Relaxed point defects in CaSnTe2 (R-3m)

Each is one defect in a periodic cell, named by the atoms that it adds and removes. Nearby atoms may have rearranged, and its site needn't be the most stable one. Unless it was free, the lattice is the bulk crystal's, which may come from another functional.

One interstitial H atom (Ca12HSn12Te24, charge +1), loosely relaxed in HSE06:
49
Lattice="-8.9839 2.5934 -7.4148 -2.246 -9.077 -7.4148 -11.2299 1.2967 7.4148" pbc="T T T"
Sn -11.274 -3.755 -11.245
Te -6.744 -6.511 -9.281
Te -13.49 -2.575 -9.29
Te -9.017 -2.586 -9.283
Te -11.262 -6.482 -9.185
H -12.216 -7.065 -7.811
Ca -17.983 -5.173 -7.443
Ca -8.939 -5.166 -7.385
Ca -13.588 -5.073 -7.383
Ca -11.232 -1.298 -7.438
Te -8.983 -7.791 -5.607
Te -4.488 -7.789 -5.59
Te -20.209 -3.895 -5.603
Te -15.762 -3.865 -5.564
Te -11.231 -3.897 -5.609
Te -6.716 -3.886 -5.587
Te -13.472 -0.009 -5.597
Te -8.983 -0.002 -5.592
Sn -11.322 1.242 -3.785
Sn -6.644 1.19 -3.834
Sn -15.703 -6.462 -3.685
Sn -11.218 -6.481 -3.749
Sn -6.762 -6.493 -3.74
Sn -17.996 -2.615 -3.708
Sn -13.484 -2.602 -3.7
Sn -9.003 -2.615 -3.742
Sn -4.508 -2.604 -3.679
Sn -15.729 1.287 -3.699
Te -13.491 -5.196 -1.862
Te -9.001 -5.192 -1.875
Te -6.734 -1.313 -1.876
Te -2.256 -1.297 -1.855
Te -17.985 2.59 -1.863
Te -15.733 -1.3 -1.843
Te -11.238 -1.309 -1.848
Te -13.493 2.596 -1.847
Ca -13.472 0 -0.051
Ca -15.736 -3.908 -0.03
Ca -11.225 -3.914 -0.028
Ca -6.753 -3.903 -0.028
Ca -8.94 -0.153 0.029
Ca -17.991 -0.01 -0.032
Ca -4.491 -0.006 -0.022
Te -11.204 1.297 1.741
Te -13.475 -2.623 1.826
Te -15.745 1.299 1.824
Te -8.975 -2.651 1.85
Sn -11.201 -1.294 3.725
Ca -11.236 1.291 7.398

One interstitial H atom (Ca12HSn12Te24, atomic moments summing to 0.5 μB), relaxed in HSE06:
49
Lattice="-8.9839 2.5934 -7.4148 -2.246 -9.077 -7.4148 -11.2299 1.2967 7.4148" pbc="T T T"
Sn -11.217 -3.903 -11.094
Te -11.245 -6.488 -9.232
Te -6.721 -6.439 -9.23
Te -13.477 -2.6 -9.243
Te -8.942 -2.594 -9.229
Ca -17.958 -5.189 -7.416
Ca -13.493 -5.211 -7.413
Ca -8.979 -5.183 -7.416
Ca -11.199 -1.298 -7.417
Ca -8.986 2.591 -7.414
Te -8.993 -7.776 -5.576
Te -4.471 -7.751 -5.573
Te -20.21 -3.895 -5.585
Te -15.71 -3.895 -5.592
Te -11.227 -3.903 -5.576
Te -13.446 0.013 -5.605
Te -8.942 -0.006 -5.573
Te -6.786 -3.924 -5.485
Sn -13.437 -2.602 -3.755
Sn -15.71 1.337 -3.755
Sn -15.701 -6.454 -3.683
Sn -11.261 -6.5 -3.683
Sn -6.74 -6.52 -3.675
Sn -18.003 -2.614 -3.749
Sn -9.015 -2.58 -3.675
Sn -4.489 -2.592 -3.695
Sn -11.222 1.3 -3.721
Sn -6.742 1.313 -3.678
Te -15.727 -1.292 -1.973
Te -13.491 -5.151 -1.812
Te -9.001 -5.193 -1.831
Te -11.288 -1.28 -1.827
Te -6.749 -1.286 -1.828
Te -2.25 -1.292 -1.839
Te -13.493 2.539 -1.827
Te -17.948 2.571 -1.814
Ca -11.228 -3.882 -0.001
Ca -6.735 -3.888 -0.007
Ca -9.014 -0.003 0.001
Ca -4.479 0.029 -0.001
Ca -15.723 -3.764 0.06
Ca -17.859 -0.064 0.061
Ca -13.596 -0.07 0.057
H -15.777 -1.33 0.423
Te -8.978 -2.588 1.824
Te -11.255 1.277 1.846
Te -13.418 -2.617 1.917
Te -15.709 1.353 1.919
Sn -11.194 -1.294 3.732

One interstitial H atom (Ca12HSn12Te24, charge -1), relaxed in HSE06:
49
Lattice="-8.9839 2.5934 -7.4148 -2.246 -9.077 -7.4148 -11.2299 1.2967 7.4148" pbc="T T T"
Sn -11.186 -3.918 -11.085
Te -13.467 -2.587 -9.291
Te -11.286 -6.513 -9.221
Te -6.705 -6.414 -9.207
Te -8.911 -2.591 -9.207
Ca -13.507 -5.202 -7.426
Ca -9.017 -5.206 -7.436
Ca -17.954 -5.147 -7.432
Ca -11.196 -1.302 -7.443
Te -9.003 -7.778 -5.607
Te -4.473 -7.724 -5.591
Te -20.258 -3.92 -5.63
Te -15.699 -3.873 -5.607
Te -11.229 -3.912 -5.604
Te -13.443 0.013 -5.625
Te -8.92 -0.023 -5.595
Te -6.941 -4.008 -5.442
Sn -4.491 -2.593 -3.96
Sn -18.001 -2.614 -3.77
Sn -13.449 -2.591 -3.754
Sn -15.709 1.319 -3.754
Sn -6.748 -6.567 -3.671
Sn -11.291 -6.518 -3.7
Sn -9.061 -2.56 -3.671
Sn -11.224 1.299 -3.725
Sn -6.741 1.343 -3.671
Sn -15.681 -6.415 -3.649
Te -15.765 -1.323 -2.136
Te -6.734 -1.286 -1.875
Te -2.273 -1.306 -1.885
Te -8.99 -5.185 -1.847
Te -13.49 -5.121 -1.778
Te -11.341 -1.253 -1.784
Te -13.496 2.487 -1.788
Te -17.925 2.557 -1.778
Ca -11.189 -3.899 -0.018
Ca -6.711 -3.875 -0.045
Ca -9.015 -0.022 -0.012
Ca -4.48 0.031 -0.026
Ca -0.032 -0.019 -0.028
Ca -15.72 -3.56 0.13
Ca -17.68 -0.164 0.13
Ca -13.767 -0.168 0.113
H -15.711 -1.289 0.812
Te -8.954 -2.59 1.809
Te -11.275 1.266 1.84
Te -13.266 -2.688 1.965
Te -15.696 1.523 1.968
Sn -11.152 -1.296 3.766
